Relaxed structures from a DFT study of SiMe3(NHSiMe3) adsorbed on TiN(111), with a full layer of O in the places of the next N, and H on one O in three

They can include metastable forms and reference structures, such as a clean host or a free molecule. Learned potentials proposed many of the starting structures, and made any amorphous part.

A slab (C6H26N64O42Si2Ti84), relaxed in r2SCAN+rVV10 with the first 84 atoms held:
224
Lattice="13.6884 0 0 -6.8442 11.8545 0 0 0 34" pbc="T T F"
O 4.563 0 5
O 1.629 0.565 5
O 12.385 1.129 5
O 9.452 1.694 5
O 6.518 2.258 5
O 3.585 2.822 5
O 0.652 3.387 5
O -2.281 3.951 5
O 8.474 4.516 5
O 5.541 5.08 5
O 2.607 5.645 5
O -0.326 6.21 5
O -3.259 6.774 5
O 7.496 7.338 5
O 4.563 7.903 5
O 1.63 8.467 5
O -1.304 9.032 5
O -4.237 9.597 5
O 6.518 10.161 5
O 3.585 10.726 5
O 0.652 11.29 5
Ti 9.126 0 5.95
Ti 6.192 0.565 5.95
Ti 3.259 1.129 5.95
Ti 0.326 1.694 5.95
Ti 11.081 2.258 5.95
Ti 8.148 2.822 5.95
Ti 5.215 3.387 5.95
Ti 2.281 3.951 5.95
Ti -0.652 4.516 5.95
Ti 10.103 5.08 5.95
Ti 7.17 5.645 5.95
Ti 4.237 6.21 5.95
Ti 1.304 6.774 5.95
Ti -1.63 7.338 5.95
Ti -4.563 7.903 5.95
Ti 6.192 8.467 5.95
Ti 3.259 9.032 5.95
Ti 0.326 9.597 5.95
Ti -2.607 10.161 5.95
Ti -5.541 10.726 5.95
Ti 5.215 11.29 5.95
N 0 0 7.17
N 10.755 0.565 7.17
N 7.822 1.129 7.17
N 4.889 1.694 7.17
N 1.956 2.258 7.17
N -0.978 2.822 7.17
N 9.777 3.387 7.17
N 6.844 3.951 7.17
N 3.911 4.516 7.17
N 0.978 5.08 7.17
N -1.956 5.645 7.17
N 8.8 6.21 7.17
N 5.867 6.774 7.17
N 2.933 7.338 7.17
N 0 7.903 7.17
N -2.933 8.467 7.17
N 7.822 9.032 7.17
N 4.889 9.597 7.17
N 1.956 10.161 7.17
N -0.978 10.726 7.17
N -3.911 11.29 7.17
Ti 4.563 0 8.389
Ti 1.629 0.565 8.389
Ti 12.385 1.129 8.389
Ti 9.452 1.694 8.389
Ti 6.518 2.258 8.389
Ti 3.585 2.822 8.389
Ti 0.652 3.387 8.389
Ti -2.281 3.951 8.389
Ti 8.474 4.516 8.389
Ti 5.541 5.08 8.389
Ti 2.607 5.645 8.389
Ti -0.326 6.21 8.389
Ti -3.259 6.774 8.389
Ti 7.496 7.338 8.389
Ti 4.563 7.903 8.389
Ti 1.63 8.467 8.389
Ti -1.304 9.032 8.389
Ti -4.237 9.597 8.389
Ti 6.518 10.161 8.389
Ti 3.585 10.726 8.389
Ti 0.652 11.29 8.389
N 9.125 0.002 9.611
N 6.199 0.565 9.611
N 3.261 1.125 9.612
N 0.325 1.695 9.614
N 11.088 2.259 9.613
N 8.15 2.819 9.612
N 5.214 3.389 9.612
N 2.288 3.952 9.613
N -0.649 4.512 9.613
N 10.102 5.081 9.614
N 7.178 5.645 9.614
N 4.239 6.206 9.613
N 1.303 6.775 9.613
N -1.623 7.338 9.613
N -4.561 7.899 9.612
N 6.192 8.469 9.613
N 3.267 9.032 9.613
N 0.328 9.591 9.611
N -2.609 10.162 9.612
N -5.535 10.726 9.612
N 5.216 11.286 9.613
Ti 10.759 0.564 10.835
Ti 7.827 1.128 10.85
Ti 4.894 1.689 10.832
Ti 1.961 2.257 10.835
Ti 9.782 3.382 10.838
Ti 6.851 3.95 10.835
Ti 0.984 5.077 10.836
Ti -1.952 5.643 10.836
Ti 5.873 6.77 10.834
Ti 2.938 7.337 10.836
Ti -2.928 8.463 10.833
Ti 7.825 9.031 10.836
Ti 4.896 9.594 10.85
Ti 1.962 10.157 10.831
Ti -0.974 10.724 10.829
Ti -3.908 11.288 10.849
Ti -6.838 11.851 10.834
Ti -0.973 2.822 10.852
Ti 3.917 4.516 10.851
Ti 8.806 6.211 10.85
Ti 0.005 7.901 10.851
N 1.644 0.553 12.069
N 12.392 1.14 12.067
N 9.442 1.689 12.068
N 6.534 2.248 12.064
N 3.589 2.832 12.066
N 0.645 3.382 12.069
N -2.268 3.941 12.069
N 8.479 4.52 12.072
N 5.533 5.077 12.065
N 2.62 5.634 12.07
N -0.32 6.22 12.07
N -3.268 6.767 12.069
N 7.509 7.327 12.069
N 4.569 7.914 12.07
N 1.624 8.46 12.064
N -1.293 9.02 12.063
N -4.231 9.607 12.067
N 6.511 10.156 12.068
N 3.596 10.716 12.066
N 0.658 11.299 12.059
N -2.288 11.849 12.064
Ti 6.132 0.542 13.247
Ti 0.392 1.639 13.247
Ti 5.274 3.333 13.233
Ti 10.166 5.024 13.248
Ti -4.543 7.98 13.25
Ti 0.345 9.668 13.233
Ti -2.542 10.109 13.242
Ti 5.233 11.366 13.246
Ti 2.331 11.812 13.247
Ti 3.281 1.205 13.25
Ti 11.007 2.231 13.251
Ti 8.165 2.882 13.27
Ti 2.208 3.923 13.256
Ti -0.633 4.594 13.251
Ti 7.094 5.615 13.251
Ti 4.255 6.287 13.252
Ti 1.368 6.721 13.252
Ti -1.705 7.31 13.255
Ti 6.257 8.415 13.25
Ti 3.181 9.008 13.254
Ti -5.615 10.698 13.256
O 10.761 0.562 14.262
O 4.9 1.69 14.264
O 1.965 2.252 14.271
O 9.785 3.382 14.275
O 6.85 3.948 14.263
O 0.985 5.077 14.271
O -1.95 5.641 14.27
O 5.875 6.77 14.27
O 2.94 7.339 14.271
O -2.925 8.468 14.268
O 7.829 9.028 14.27
O 1.959 10.161 14.265
O -0.97 10.723 14.261
O -6.839 11.852 14.269
O 7.816 1.107 14.404
O -0.972 2.818 14.382
O 3.923 4.51 14.383
O 8.804 6.206 14.382
O 0.003 7.904 14.376
O 4.891 9.598 14.382
O -3.902 11.286 14.38
H -0.968 2.815 15.344
H 3.961 4.493 15.345
H 8.804 6.209 15.345
H 0.008 7.957 15.34
H 4.883 9.623 15.345
H -3.865 11.29 15.344
H 7.758 1.004 15.387
H 3.34 11.264 16.137
H 5.993 3.178 16.2
H 0.054 9.987 16.244
H -1.853 11.751 16.17
H 1.163 8.844 17.042
C 4.75 0.173 17.197
H 3.779 0.678 17.21
C 0.511 9.71 17.196
C 3.289 11.082 17.21
C 5.805 3.082 17.269
N 7.639 0.792 17.363
H 3.717 10.098 17.428
H 8.31 1.553 17.455
H 4.778 3.399 17.479
H 3.916 11.828 17.708
H 6.47 3.777 17.79
H -2.177 11.115 17.792
Si 6.041 1.338 17.88
H -0.281 9.422 17.892
Si 1.541 11.125 17.856
C 5.859 1.383 19.746
C 1.663 10.949 19.72
H 4.931 1.902 20.006
H 2.263 10.067 19.961
H 5.81 0.389 20.192
H 6.68 1.923 20.223
H 0.692 10.824 20.201
H 2.153 11.812 20.177

A slab (C6H26N64O42Si2Ti84), relaxed in r2SCAN+rVV10 with the first 84 atoms held:
224
Lattice="13.6884 0 0 -6.8442 11.8545 0 0 0 34" pbc="T T F"
O 4.563 0 5
O 1.629 0.565 5
O 12.385 1.129 5
O 9.452 1.694 5
O 6.518 2.258 5
O 3.585 2.822 5
O 0.652 3.387 5
O -2.281 3.951 5
O 8.474 4.516 5
O 5.541 5.08 5
O 2.607 5.645 5
O -0.326 6.21 5
O -3.259 6.774 5
O 7.496 7.338 5
O 4.563 7.903 5
O 1.63 8.467 5
O -1.304 9.032 5
O -4.237 9.597 5
O 6.518 10.161 5
O 3.585 10.726 5
O 0.652 11.29 5
Ti 9.126 0 5.95
Ti 6.192 0.565 5.95
Ti 3.259 1.129 5.95
Ti 0.326 1.694 5.95
Ti 11.081 2.258 5.95
Ti 8.148 2.822 5.95
Ti 5.215 3.387 5.95
Ti 2.281 3.951 5.95
Ti -0.652 4.516 5.95
Ti 10.103 5.08 5.95
Ti 7.17 5.645 5.95
Ti 4.237 6.21 5.95
Ti 1.304 6.774 5.95
Ti -1.63 7.338 5.95
Ti -4.563 7.903 5.95
Ti 6.192 8.467 5.95
Ti 3.259 9.032 5.95
Ti 0.326 9.597 5.95
Ti -2.607 10.161 5.95
Ti -5.541 10.726 5.95
Ti 5.215 11.29 5.95
N 0 0 7.17
N 10.755 0.565 7.17
N 7.822 1.129 7.17
N 4.889 1.694 7.17
N 1.956 2.258 7.17
N -0.978 2.822 7.17
N 9.777 3.387 7.17
N 6.844 3.951 7.17
N 3.911 4.516 7.17
N 0.978 5.08 7.17
N -1.956 5.645 7.17
N 8.8 6.21 7.17
N 5.867 6.774 7.17
N 2.933 7.338 7.17
N 0 7.903 7.17
N -2.933 8.467 7.17
N 7.822 9.032 7.17
N 4.889 9.597 7.17
N 1.956 10.161 7.17
N -0.978 10.726 7.17
N -3.911 11.29 7.17
Ti 4.563 0 8.389
Ti 1.629 0.565 8.389
Ti 12.385 1.129 8.389
Ti 9.452 1.694 8.389
Ti 6.518 2.258 8.389
Ti 3.585 2.822 8.389
Ti 0.652 3.387 8.389
Ti -2.281 3.951 8.389
Ti 8.474 4.516 8.389
Ti 5.541 5.08 8.389
Ti 2.607 5.645 8.389
Ti -0.326 6.21 8.389
Ti -3.259 6.774 8.389
Ti 7.496 7.338 8.389
Ti 4.563 7.903 8.389
Ti 1.63 8.467 8.389
Ti -1.304 9.032 8.389
Ti -4.237 9.597 8.389
Ti 6.518 10.161 8.389
Ti 3.585 10.726 8.389
Ti 0.652 11.29 8.389
N 9.124 0.001 9.614
N 6.2 0.564 9.614
N 3.261 1.125 9.612
N 0.324 1.695 9.613
N 11.088 2.258 9.613
N 8.15 2.818 9.613
N 5.214 3.388 9.612
N 2.288 3.952 9.612
N -0.65 4.511 9.611
N 10.102 5.081 9.613
N 7.177 5.644 9.613
N 4.239 6.205 9.612
N 1.303 6.776 9.611
N -1.622 7.338 9.612
N -4.561 7.899 9.612
N 6.191 8.469 9.613
N 3.266 9.033 9.613
N 0.328 9.592 9.612
N -2.608 10.162 9.613
N -5.534 10.726 9.612
N 5.217 11.286 9.613
Ti 10.759 0.563 10.835
Ti 4.895 1.69 10.835
Ti 1.96 2.257 10.834
Ti 9.784 3.383 10.837
Ti 6.847 3.949 10.835
Ti 3.917 4.514 10.849
Ti 0.983 5.077 10.831
Ti -1.952 5.643 10.834
Ti 5.873 6.771 10.833
Ti 2.937 7.337 10.833
Ti -2.926 8.462 10.834
Ti 7.827 9.031 10.833
Ti 1.96 10.157 10.836
Ti -0.971 10.723 10.836
Ti -6.838 11.851 10.834
Ti 7.828 1.13 10.851
Ti -0.973 2.822 10.852
Ti 8.805 6.207 10.851
Ti 0.005 7.902 10.851
Ti 4.894 9.596 10.85
Ti -3.905 11.29 10.85
N 1.643 0.554 12.068
N 12.39 1.139 12.068
N 9.443 1.687 12.069
N 6.532 2.247 12.07
N 3.591 2.833 12.068
N 0.645 3.381 12.065
N -2.27 3.941 12.069
N 8.481 4.526 12.07
N 5.533 5.075 12.067
N 2.62 5.635 12.063
N -0.32 6.218 12.063
N -3.265 6.767 12.066
N 7.509 7.327 12.066
N 4.57 7.913 12.065
N 1.62 8.464 12.067
N -1.287 9.023 12.068
N -4.231 9.607 12.065
N 6.511 10.156 12.067
N 3.599 10.715 12.068
N 0.657 11.295 12.073
N -2.289 11.851 12.067
Ti 0.39 1.64 13.247
Ti 2.206 3.928 13.248
Ti -0.636 4.589 13.242
Ti 4.257 6.285 13.246
Ti 1.361 6.728 13.241
Ti -1.693 7.314 13.248
Ti -4.546 7.977 13.241
Ti 6.259 8.414 13.248
Ti -2.545 10.108 13.24
Ti 2.346 11.8 13.249
Ti 6.117 0.537 13.252
Ti 3.277 1.208 13.252
Ti 11.006 2.23 13.256
Ti 8.167 2.9 13.253
Ti 5.279 3.334 13.25
Ti 10.171 5.031 13.253
Ti 7.096 5.617 13.255
Ti 3.185 9.005 13.25
Ti 0.344 9.664 13.27
Ti -5.615 10.697 13.254
Ti 5.234 11.367 13.251
O 10.762 0.56 14.269
O 4.895 1.691 14.269
O 1.96 2.26 14.268
O 9.785 3.386 14.271
O 6.85 3.949 14.269
O 0.983 5.083 14.267
O -1.941 5.646 14.288
O 5.872 6.772 14.266
O 2.941 7.335 14.256
O -2.924 8.467 14.261
O 7.832 9.027 14.267
O 1.966 10.158 14.271
O -0.974 10.723 14.266
O -6.836 11.852 14.268
O 7.826 1.125 14.383
O -0.974 2.816 14.377
O 3.913 4.517 14.383
O 8.8 6.205 14.375
O 0.006 7.882 14.4
O 4.894 9.592 14.381
O -3.903 11.286 14.382
H 7.825 1.118 15.346
H -0.937 2.814 15.341
H 3.908 4.534 15.347
H 8.824 6.231 15.34
H 4.893 9.584 15.344
H -3.89 11.277 15.345
H -0.009 7.755 15.366
H -3.496 7.392 16.147
H 0.698 3.676 16.22
H 2.395 6.217 16.221
H -1.056 6.05 16.357
H -1.452 9.522 16.358
N -0.671 6.483 17.197
C -3.506 7.147 17.211
C 0.435 3.761 17.276
H 9.972 6.082 17.35
C 2.31 6.169 17.308
H -0.592 3.417 17.438
C -1.415 9.356 17.437
H 3.108 5.529 17.698
H 2.492 7.179 17.687
H -4.302 7.726 17.685
H 1.096 3.088 17.828
H -0.413 9.63 17.779
Si 0.641 5.533 17.853
Si -1.825 7.592 17.9
H -2.119 10.052 17.903
C 0.666 5.532 19.724
C -1.913 7.514 19.766
H 1.496 4.894 20.039
H -2.166 6.519 20.136
H 0.843 6.52 20.149
H -2.71 8.194 20.082
H -0.246 5.13 20.167
H -0.998 7.838 20.261

The free adsorbate (C6H19NSi2), relaxed in r2SCAN+rVV10:
28
C6H19NSi2
Si -1.129 -1.128 -0.096
C -1.339 -1.281 1.756
H -1.962 -0.477 2.154
H -1.812 -2.233 2.013
H -0.381 -1.245 2.277
C -2.788 -1.286 -0.941
H -2.692 -1.208 -2.027
H -3.478 -0.507 -0.608
H -3.25 -2.251 -0.722
C -0.002 -2.511 -0.662
H 0.173 -2.464 -1.739
H -0.434 -3.489 -0.433
H 0.972 -2.462 -0.169
C 0.868 2.949 -0.927
Si 0.952 1.281 -0.088
C 1.068 1.505 1.765
C 2.486 0.37 -0.654
N -0.494 0.428 -0.519
H 0.807 2.847 -2.013
H 1.755 3.546 -0.704
H -0.004 3.517 -0.594
H 0.18 2.002 2.161
H 1.17 0.549 2.283
H 1.94 2.11 2.027
H 3.389 0.94 -0.421
H 2.468 0.194 -1.732
H 2.579 -0.602 -0.164
H -1.042 0.904 -1.222

A slab (C6H26N64O42Si2Ti84), relaxed in rev-vdW-DF2 with the first 84 atoms held:
224
Lattice="13.7076 0 0 -6.8538 11.8711 0 0 0 34.0476" pbc="T T F"
O 4.569 0 5.007
O 1.631 0.566 5.007
O 12.402 1.131 5.007
O 9.465 1.696 5.007
O 6.527 2.261 5.007
O 3.59 2.826 5.007
O 0.653 3.392 5.007
O -2.284 3.956 5.007
O 8.486 4.522 5.007
O 5.549 5.087 5.007
O 2.611 5.653 5.007
O -0.327 6.219 5.007
O -3.264 6.784 5.007
O 7.506 7.348 5.007
O 4.569 7.914 5.007
O 1.632 8.479 5.007
O -1.306 9.045 5.007
O -4.243 9.61 5.007
O 6.527 10.175 5.007
O 3.59 10.741 5.007
O 0.653 11.306 5.007
Ti 9.139 0 5.958
Ti 6.201 0.566 5.958
Ti 3.264 1.131 5.958
Ti 0.327 1.696 5.958
Ti 11.097 2.261 5.958
Ti 8.159 2.826 5.958
Ti 5.222 3.392 5.958
Ti 2.284 3.956 5.958
Ti -0.653 4.522 5.958
Ti 10.117 5.087 5.958
Ti 7.18 5.653 5.958
Ti 4.243 6.219 5.958
Ti 1.306 6.784 5.958
Ti -1.632 7.348 5.958
Ti -4.569 7.914 5.958
Ti 6.201 8.479 5.958
Ti 3.264 9.045 5.958
Ti 0.327 9.61 5.958
Ti -2.611 10.175 5.958
Ti -5.549 10.741 5.958
Ti 5.222 11.306 5.958
N 0 0 7.18
N 10.77 0.566 7.18
N 7.833 1.131 7.18
N 4.896 1.696 7.18
N 1.959 2.261 7.18
N -0.979 2.826 7.18
N 9.791 3.392 7.18
N 6.854 3.956 7.18
N 3.917 4.522 7.18
N 0.979 5.087 7.18
N -1.959 5.653 7.18
N 8.812 6.219 7.18
N 5.875 6.784 7.18
N 2.937 7.348 7.18
N 0 7.914 7.18
N -2.937 8.479 7.18
N 7.833 9.045 7.18
N 4.896 9.61 7.18
N 1.959 10.175 7.18
N -0.979 10.741 7.18
N -3.917 11.306 7.18
Ti 4.569 0 8.401
Ti 1.631 0.566 8.401
Ti 12.402 1.131 8.401
Ti 9.465 1.696 8.401
Ti 6.527 2.261 8.401
Ti 3.59 2.826 8.401
Ti 0.653 3.392 8.401
Ti -2.284 3.956 8.401
Ti 8.486 4.522 8.401
Ti 5.549 5.087 8.401
Ti 2.611 5.653 8.401
Ti -0.327 6.219 8.401
Ti -3.264 6.784 8.401
Ti 7.506 7.348 8.401
Ti 4.569 7.914 8.401
Ti 1.632 8.479 8.401
Ti -1.306 9.045 8.401
Ti -4.243 9.61 8.401
Ti 6.527 10.175 8.401
Ti 3.59 10.741 8.401
Ti 0.653 11.306 8.401
N 9.137 0.002 9.626
N 6.208 0.566 9.627
N 3.266 1.126 9.626
N 0.325 1.697 9.626
N 11.103 2.261 9.627
N 8.162 2.823 9.626
N 5.221 3.393 9.626
N 2.291 3.958 9.627
N -0.651 4.518 9.625
N 10.116 5.089 9.626
N 7.187 5.653 9.626
N 4.244 6.214 9.627
N 1.305 6.785 9.625
N -1.625 7.349 9.625
N -4.567 7.91 9.626
N 6.2 8.481 9.626
N 3.271 9.045 9.626
N 0.328 9.606 9.625
N -2.612 10.177 9.626
N -5.542 10.741 9.627
N 5.224 11.302 9.626
Ti 1.963 2.26 10.849
Ti 0.985 5.086 10.849
Ti -1.955 5.652 10.849
Ti 5.88 6.78 10.849
Ti 2.94 7.346 10.849
Ti -2.933 8.476 10.848
Ti 7.837 9.043 10.85
Ti 1.962 10.173 10.848
Ti -0.974 10.74 10.848
Ti -6.849 11.868 10.85
Ti 10.775 0.563 10.85
Ti 7.839 1.131 10.866
Ti 4.901 1.693 10.85
Ti -0.974 2.825 10.866
Ti 9.797 3.389 10.85
Ti 6.858 3.956 10.851
Ti 3.924 4.519 10.865
Ti 8.816 6.217 10.866
Ti 0.005 7.913 10.865
Ti 4.901 9.608 10.866
Ti -3.911 11.305 10.867
N 1.645 0.555 12.082
N 12.408 1.14 12.084
N 9.457 1.69 12.084
N 6.542 2.25 12.084
N 3.596 2.838 12.083
N 0.646 3.385 12.08
N -2.272 3.946 12.08
N 8.492 4.532 12.084
N 5.54 5.082 12.083
N 2.62 5.646 12.085
N -0.318 6.229 12.079
N -3.269 6.779 12.081
N 7.52 7.338 12.083
N 4.577 7.923 12.081
N 1.624 8.471 12.079
N -1.294 9.036 12.077
N -4.237 9.62 12.082
N 6.519 10.169 12.083
N 3.604 10.731 12.08
N 0.658 11.313 12.082
N -2.292 11.865 12.081
Ti 6.129 0.534 13.268
Ti 3.284 1.208 13.266
Ti 0.391 1.642 13.266
Ti 11.023 2.233 13.272
Ti 8.179 2.903 13.271
Ti 5.287 3.337 13.266
Ti 2.21 3.93 13.267
Ti -0.637 4.596 13.257
Ti 10.184 5.036 13.264
Ti 7.106 5.625 13.272
Ti 4.26 6.295 13.266
Ti 1.356 6.742 13.283
Ti -1.686 7.325 13.268
Ti -4.546 7.989 13.266
Ti 6.267 8.425 13.267
Ti 3.192 9.02 13.259
Ti 0.343 9.666 13.266
Ti -2.546 10.122 13.262
Ti -5.623 10.711 13.268
Ti 5.24 11.382 13.27
Ti 2.347 11.816 13.264
O 10.774 0.56 14.297
O 4.904 1.69 14.295
O 1.965 2.259 14.295
O 9.8 3.392 14.297
O 6.86 3.954 14.297
O 0.985 5.084 14.29
O -1.948 5.65 14.291
O 5.879 6.781 14.295
O 2.945 7.347 14.29
O -2.925 8.479 14.298
O 7.842 9.04 14.295
O 1.965 10.168 14.291
O -0.974 10.732 14.298
O -6.846 11.868 14.296
O 7.839 1.126 14.405
O -0.972 2.827 14.408
O 3.92 4.52 14.407
O 8.818 6.215 14.405
O -0.001 7.917 14.427
O 4.898 9.604 14.408
O -3.912 11.303 14.406
H 7.837 1.096 15.38
H -0.96 2.839 15.381
H 3.921 4.52 15.38
H 8.845 6.219 15.38
H -0.079 7.985 15.429
H 4.886 9.588 15.381
H -3.922 11.311 15.379
H -2.965 7.007 16.16
H 0.484 10.976 16.154
H -0.019 5.337 16.369
H 2.549 8.291 16.373
H -1.242 8.994 16.934
C -2.972 6.763 17.23
C 0.728 11.02 17.223
N -0.509 8.358 17.269
H 1.688 11.548 17.349
H 10.345 5.741 17.362
C -0.167 5.412 17.456
C 2.453 8.428 17.459
H -3.648 7.461 17.748
H -0.054 11.596 17.743
H -0.633 4.479 17.815
H 3.314 9.014 17.821
H 0.829 5.479 17.924
Si -1.234 6.876 17.931
H 2.519 7.432 17.927
Si 0.856 9.286 17.93
C -1.395 6.88 19.807
C 0.827 9.452 19.805
H -2.007 6.014 20.105
H 1.602 10.179 20.101
H -1.897 7.785 20.182
H -0.138 9.827 20.177
H -0.429 6.79 20.323
H 1.049 8.509 20.326

A slab (C6H26N64O42Si2Ti84), relaxed in vdW-DF2 with the first 84 atoms held:
224
Lattice="14.0279 0 0 -7.014 12.1485 0 0 0 34.8432" pbc="T T F"
O 4.676 0 5.124
O 1.669 0.579 5.124
O 12.692 1.157 5.124
O 9.686 1.736 5.124
O 6.68 2.314 5.124
O 3.674 2.892 5.124
O 0.668 3.471 5.124
O -2.338 4.049 5.124
O 8.684 4.628 5.124
O 5.678 5.206 5.124
O 2.672 5.785 5.124
O -0.334 6.364 5.124
O -3.34 6.942 5.124
O 7.682 7.52 5.124
O 4.676 8.099 5.124
O 1.67 8.677 5.124
O -1.336 9.256 5.124
O -4.342 9.835 5.124
O 6.68 10.413 5.124
O 3.674 10.992 5.124
O 0.668 11.57 5.124
Ti 9.352 0 6.098
Ti 6.346 0.579 6.098
Ti 3.34 1.157 6.098
Ti 0.334 1.736 6.098
Ti 11.356 2.314 6.098
Ti 8.35 2.892 6.098
Ti 5.344 3.471 6.098
Ti 2.338 4.049 6.098
Ti -0.668 4.628 6.098
Ti 10.354 5.206 6.098
Ti 7.348 5.785 6.098
Ti 4.342 6.364 6.098
Ti 1.336 6.942 6.098
Ti -1.67 7.52 6.098
Ti -4.676 8.099 6.098
Ti 6.346 8.677 6.098
Ti 3.34 9.256 6.098
Ti 0.334 9.835 6.098
Ti -2.672 10.413 6.098
Ti -5.678 10.992 6.098
Ti 5.344 11.57 6.098
N 0 0 7.348
N 11.022 0.579 7.348
N 8.016 1.157 7.348
N 5.01 1.736 7.348
N 2.005 2.314 7.348
N -1.002 2.892 7.348
N 10.02 3.471 7.348
N 7.014 4.049 7.348
N 4.008 4.628 7.348
N 1.002 5.206 7.348
N -2.004 5.785 7.348
N 9.018 6.364 7.348
N 6.013 6.942 7.348
N 3.006 7.52 7.348
N 0 8.099 7.348
N -3.006 8.677 7.348
N 8.016 9.256 7.348
N 5.01 9.835 7.348
N 2.005 10.413 7.348
N -1.002 10.992 7.348
N -4.008 11.57 7.348
Ti 4.676 0 8.597
Ti 1.669 0.579 8.597
Ti 12.692 1.157 8.597
Ti 9.686 1.736 8.597
Ti 6.68 2.314 8.597
Ti 3.674 2.892 8.597
Ti 0.668 3.471 8.597
Ti -2.338 4.049 8.597
Ti 8.684 4.628 8.597
Ti 5.678 5.206 8.597
Ti 2.672 5.785 8.597
Ti -0.334 6.364 8.597
Ti -3.34 6.942 8.597
Ti 7.682 7.52 8.597
Ti 4.676 8.099 8.597
Ti 1.67 8.677 8.597
Ti -1.336 9.256 8.597
Ti -4.342 9.835 8.597
Ti 6.68 10.413 8.597
Ti 3.674 10.992 8.597
Ti 0.668 11.57 8.597
N -0.666 4.623 9.85
N 10.352 5.209 9.85
N 1.334 6.944 9.849
N -1.663 7.521 9.849
N 9.353 8.094 9.85
N 0.336 9.83 9.848
N -2.674 10.416 9.849
N 9.35 0.003 9.85
N 6.353 0.579 9.85
N 3.342 1.152 9.85
N 0.332 1.737 9.85
N 11.363 2.314 9.851
N 8.352 2.888 9.85
N 5.343 3.473 9.85
N 2.345 4.051 9.851
N 7.355 5.785 9.85
N 4.343 6.358 9.851
N 6.344 8.679 9.85
N 3.347 9.257 9.85
N -5.671 10.992 9.851
N 5.346 11.565 9.85
Ti 11.026 0.576 11.097
Ti 8.021 1.159 11.127
Ti 5.015 1.733 11.096
Ti 2.008 2.313 11.095
Ti -0.997 2.892 11.127
Ti 10.026 3.469 11.096
Ti 7.018 4.048 11.096
Ti 4.015 4.625 11.126
Ti 1.008 5.206 11.096
Ti -2.001 5.784 11.094
Ti 9.021 6.362 11.127
Ti 6.016 6.939 11.095
Ti 3.008 7.518 11.096
Ti 0.005 8.098 11.125
Ti -3.002 8.675 11.094
Ti 8.02 9.254 11.096
Ti 5.015 9.833 11.127
Ti 2.008 10.412 11.094
Ti -0.997 10.991 11.094
Ti -4.003 11.569 11.127
Ti -7.009 12.146 11.096
N 1.681 0.57 12.365
N 12.697 1.165 12.367
N 9.679 1.73 12.366
N 6.692 2.305 12.366
N 3.679 2.902 12.366
N 0.662 3.465 12.363
N -2.328 4.04 12.363
N 8.69 4.636 12.366
N 5.671 5.202 12.366
N 2.68 5.779 12.367
N -0.326 6.373 12.362
N -3.346 6.938 12.363
N 7.694 7.511 12.366
N 4.683 8.106 12.364
N 1.663 8.67 12.361
N -1.326 9.249 12.358
N -4.337 9.843 12.364
N 6.673 10.408 12.366
N 3.686 10.984 12.363
N 0.673 11.577 12.363
N -2.344 12.144 12.364
Ti 6.261 0.543 13.581
Ti 3.361 1.248 13.58
Ti 0.408 1.674 13.58
Ti 11.269 2.282 13.585
Ti 8.37 2.982 13.584
Ti 5.418 3.408 13.58
Ti 2.25 4.02 13.582
Ti -0.651 4.715 13.571
Ti 10.429 5.147 13.578
Ti 7.261 5.753 13.584
Ti 4.36 6.454 13.58
Ti 1.399 6.889 13.595
Ti -1.74 7.493 13.576
Ti -4.651 8.188 13.58
Ti 6.421 8.615 13.58
Ti 3.255 9.228 13.572
Ti 0.353 9.907 13.575
Ti -2.598 10.351 13.575
Ti -5.765 10.959 13.582
Ti 5.364 11.659 13.584
Ti 2.41 12.085 13.578
O 11.025 0.574 14.607
O 5.017 1.731 14.605
O 2.01 2.312 14.605
O 10.028 3.471 14.607
O 7.019 4.047 14.607
O 1.006 5.204 14.602
O -1.995 5.784 14.601
O 6.016 6.94 14.605
O 3.011 7.519 14.602
O -2.995 8.677 14.607
O 8.024 9.252 14.606
O 2.009 10.407 14.601
O -0.997 10.983 14.606
O -7.007 12.146 14.607
O 8.021 1.154 14.72
O -0.996 2.893 14.723
O 4.011 4.626 14.722
O 9.023 6.361 14.72
O -0.002 8.102 14.735
O 5.012 9.829 14.723
O -4.003 11.568 14.721
H 8.019 1.137 15.691
H -0.986 2.902 15.694
H 4.012 4.627 15.693
H 9.038 6.363 15.692
H -0.066 8.158 15.722
H 5.002 9.817 15.694
H -4.009 11.572 15.691
H -3.001 7.082 16.568
H 0.524 11.232 16.57
H -0.067 5.539 16.797
H 2.522 8.564 16.777
H -1.274 9.201 17.357
C -3.02 6.946 17.648
C 0.688 11.269 17.646
N -0.556 8.585 17.739
H 1.61 11.828 17.841
C -0.189 5.619 17.879
H -3.441 5.959 17.869
C 2.434 8.673 17.859
H -3.684 7.701 18.082
H -0.142 11.816 18.105
H -0.624 4.683 18.247
H 3.294 9.249 18.22
H 0.811 5.706 18.318
H 2.506 7.672 18.298
Si -1.278 7.081 18.371
Si 0.825 9.525 18.364
C -1.444 7.067 20.262
C 0.828 9.685 20.256
H -2.028 6.191 20.565
H -1.964 7.955 20.633
H -0.125 10.062 20.636
H 1.608 10.394 20.554
H -0.48 7.007 20.772
H 1.039 8.739 20.76
